Relaxed surfaces of Ti6N5O4Mg4 (Cmmm)

Miller indices refer to the conventional cell with roughly a = 4.2 Å, b = 21.3 Å, c = 4.2 Å. A slab's termination, or an adsorbate's site, needn't be the most stable one. Unless it was free, the lattice is the bulk crystal's, which may come from another functional.

A (010) slab with H added as an adsorbate (1 H, 16 Mg, 20 N, 16 O and 24 Ti atoms), relaxed in r2SCAN with the first 44 atoms held:
77
Lattice="-8.3605 0 0 -4.1802 -8.3558 0 0 0 23.3748" pbc="T T F"
Mg -10.451 -6.267 6.127
O -8.36 -6.267 6.067
Mg -6.27 -6.267 6.127
O -4.18 -6.267 6.067
Mg -8.36 -4.178 6.128
O -6.27 -4.178 6.09
Mg -4.18 -4.178 6.128
O -2.09 -4.178 6.09
O -8.36 -2.089 6.067
Mg -6.27 -2.089 6.127
O -4.18 -2.089 6.067
Mg -2.09 -2.089 6.127
O -6.27 0 6.09
Mg -4.18 0 6.128
O -2.09 0 6.09
Mg 0 0 6.128
N -10.451 -6.267 8.257
N -6.27 -6.267 8.257
N -8.36 -4.178 8.257
Ti -6.27 -4.178 8.32
N -4.18 -4.178 8.257
Ti -2.09 -4.178 8.32
N -6.27 -2.089 8.257
N -2.09 -2.089 8.257
Ti -6.27 0 8.32
N -4.18 0 8.257
Ti -2.09 0 8.32
N 0 0 8.257
Ti -8.36 -6.267 8.424
Ti -4.18 -6.267 8.424
Ti -8.36 -2.089 8.424
Ti -4.18 -2.089 8.424
Ti -10.451 -6.267 10.437
N -8.36 -6.267 10.437
Ti -6.27 -6.267 10.437
N -4.18 -6.267 10.437
Ti -8.36 -4.178 10.437
Ti -4.18 -4.178 10.437
N -8.36 -2.089 10.437
Ti -6.27 -2.089 10.437
N -4.18 -2.089 10.437
Ti -2.09 -2.089 10.437
Ti -4.18 0 10.437
Ti 0 0 10.437
Ti -8.383 -6.267 12.501
Ti -4.158 -6.267 12.501
Ti -8.36 -2.089 12.466
Ti -4.18 -2.089 12.466
Ti -10.451 -8.334 12.613
Ti -6.27 -8.346 12.557
N -10.451 -6.267 12.614
N -6.27 -6.267 12.588
Ti -10.451 -4.2 12.613
N -8.359 -4.173 12.608
Ti -6.27 -4.188 12.557
N -4.182 -4.173 12.608
N -6.27 -2.091 12.595
N -2.09 -2.087 12.595
N -8.362 -0.005 12.608
N -4.179 -0.005 12.608
O -8.327 -6.267 14.684
Mg -6.27 -6.267 14.735
O -4.213 -6.267 14.684
O -2.09 -4.141 14.7
Mg -6.27 -2.1 14.744
Mg -2.09 -2.078 14.744
O -6.27 -0.037 14.7
Mg -12.532 -8.344 14.766
Mg -8.37 -8.344 14.766
Mg -8.37 -4.19 14.766
O -6.27 -4.176 14.758
Mg -4.171 -4.19 14.766
O -8.36 -2.089 14.761
O -4.18 -2.089 14.761
O -2.09 -0.002 14.758
Mg -10.451 -6.267 15.121
H -10.451 -6.267 16.926

A (010) slab with H added as an adsorbate (1 H, 16 Mg, 20 N, 16 O and 24 Ti atoms), relaxed in r2SCAN with the first 44 atoms held:
77
Lattice="-8.3605 0 0 -4.1802 -8.3558 0 0 0 23.3748" pbc="T T F"
Mg -10.451 -6.267 6.127
O -8.36 -6.267 6.067
Mg -6.27 -6.267 6.127
O -4.18 -6.267 6.067
Mg -8.36 -4.178 6.128
O -6.27 -4.178 6.09
Mg -4.18 -4.178 6.128
O -2.09 -4.178 6.09
O -8.36 -2.089 6.067
Mg -6.27 -2.089 6.127
O -4.18 -2.089 6.067
Mg -2.09 -2.089 6.127
O -6.27 0 6.09
Mg -4.18 0 6.128
O -2.09 0 6.09
Mg 0 0 6.128
N -10.451 -6.267 8.257
N -6.27 -6.267 8.257
N -8.36 -4.178 8.257
Ti -6.27 -4.178 8.32
N -4.18 -4.178 8.257
Ti -2.09 -4.178 8.32
N -6.27 -2.089 8.257
N -2.09 -2.089 8.257
Ti -6.27 0 8.32
N -4.18 0 8.257
Ti -2.09 0 8.32
N 0 0 8.257
Ti -8.36 -6.267 8.424
Ti -4.18 -6.267 8.424
Ti -8.36 -2.089 8.424
Ti -4.18 -2.089 8.424
Ti -10.451 -6.267 10.437
N -8.36 -6.267 10.437
Ti -6.27 -6.267 10.437
N -4.18 -6.267 10.437
Ti -8.36 -4.178 10.437
Ti -4.18 -4.178 10.437
N -8.36 -2.089 10.437
Ti -6.27 -2.089 10.437
N -4.18 -2.089 10.437
Ti -2.09 -2.089 10.437
Ti -4.18 0 10.437
Ti 0 0 10.437
Ti -8.385 -6.28 12.476
Ti -4.171 -6.277 12.513
Ti -6.277 -4.186 12.549
Ti -8.36 -2.067 12.476
Ti -4.174 -2.078 12.46
Ti -10.46 -8.345 12.611
Ti -6.245 -8.348 12.586
N -10.45 -6.266 12.62
N -6.284 -6.265 12.592
Ti -10.45 -4.202 12.596
N -8.365 -4.177 12.615
N -4.181 -4.166 12.593
N -6.268 -2.1 12.589
N -2.086 -2.094 12.612
N -8.357 -0.003 12.625
N -4.165 -0.002 12.6
O -4.237 -6.214 14.591
O -6.214 -0.062 14.62
Mg -6.284 -6.26 14.736
Mg -4.183 -4.168 14.731
Mg -6.272 -2.105 14.734
Mg -4.166 -0.003 14.747
O -6.26 -8.348 14.775
O -8.366 -6.275 14.781
Mg -8.373 -4.19 14.755
O -6.278 -4.175 14.756
O -2.097 -4.18 14.775
O -8.352 -2.087 14.785
O -4.17 -2.093 14.762
Mg -2.07 -2.08 14.757
Mg -12.476 -8.288 14.993
Mg -10.514 -6.326 15.021
H -11.454 -7.26 16.598

A (010) slab (16 Mg, 20 N, 16 O and 24 Ti atoms), relaxed in r2SCAN with the first 44 atoms held:
76
Lattice="-8.3605 0 0 -4.1802 -8.3558 0 0 0 23.3748" pbc="T T F"
Mg -10.451 -6.267 6.127
O -8.36 -6.267 6.067
Mg -6.27 -6.267 6.127
O -4.18 -6.267 6.067
Mg -8.36 -4.178 6.128
O -6.27 -4.178 6.09
Mg -4.18 -4.178 6.128
O -2.09 -4.178 6.09
O -8.36 -2.089 6.067
Mg -6.27 -2.089 6.127
O -4.18 -2.089 6.067
Mg -2.09 -2.089 6.127
O -6.27 0 6.09
Mg -4.18 0 6.128
O -2.09 0 6.09
Mg 0 0 6.128
N -10.451 -6.267 8.257
N -6.27 -6.267 8.257
N -8.36 -4.178 8.257
Ti -6.27 -4.178 8.32
N -4.18 -4.178 8.257
Ti -2.09 -4.178 8.32
N -6.27 -2.089 8.257
N -2.09 -2.089 8.257
Ti -6.27 0 8.32
N -4.18 0 8.257
Ti -2.09 0 8.32
N 0 0 8.257
Ti -8.36 -6.267 8.424
Ti -4.18 -6.267 8.424
Ti -8.36 -2.089 8.424
Ti -4.18 -2.089 8.424
Ti -10.451 -6.267 10.437
N -8.36 -6.267 10.437
Ti -6.27 -6.267 10.437
N -4.18 -6.267 10.437
Ti -8.36 -4.178 10.437
Ti -4.18 -4.178 10.437
N -8.36 -2.089 10.437
Ti -6.27 -2.089 10.437
N -4.18 -2.089 10.437
Ti -2.09 -2.089 10.437
Ti -4.18 0 10.437
Ti 0 0 10.437
Ti -8.361 -6.267 12.454
Ti -4.18 -6.267 12.454
Ti -8.36 -2.089 12.454
Ti -4.18 -2.089 12.454
N -10.451 -6.267 12.615
N -6.27 -6.267 12.614
N -8.361 -4.178 12.62
Ti -6.27 -4.178 12.551
N -4.18 -4.178 12.62
Ti -2.09 -4.178 12.553
N -6.27 -2.089 12.614
N -2.09 -2.089 12.614
Ti -6.27 0 12.553
N -4.18 0 12.62
Ti -2.09 0 12.551
N 0 0 12.62
Mg -10.451 -6.267 14.747
Mg -6.27 -6.267 14.747
Mg -8.36 -4.178 14.748
Mg -4.18 -4.178 14.748
Mg -6.27 -2.089 14.748
Mg -2.09 -2.089 14.748
Mg -4.18 0 14.748
Mg 0 0 14.748
O -8.361 -6.267 14.803
O -4.18 -6.267 14.803
O -6.27 -4.179 14.789
O -2.09 -4.178 14.788
O -8.36 -2.089 14.805
O -4.18 -2.089 14.805
O -6.27 0 14.788
O -2.09 0.001 14.789
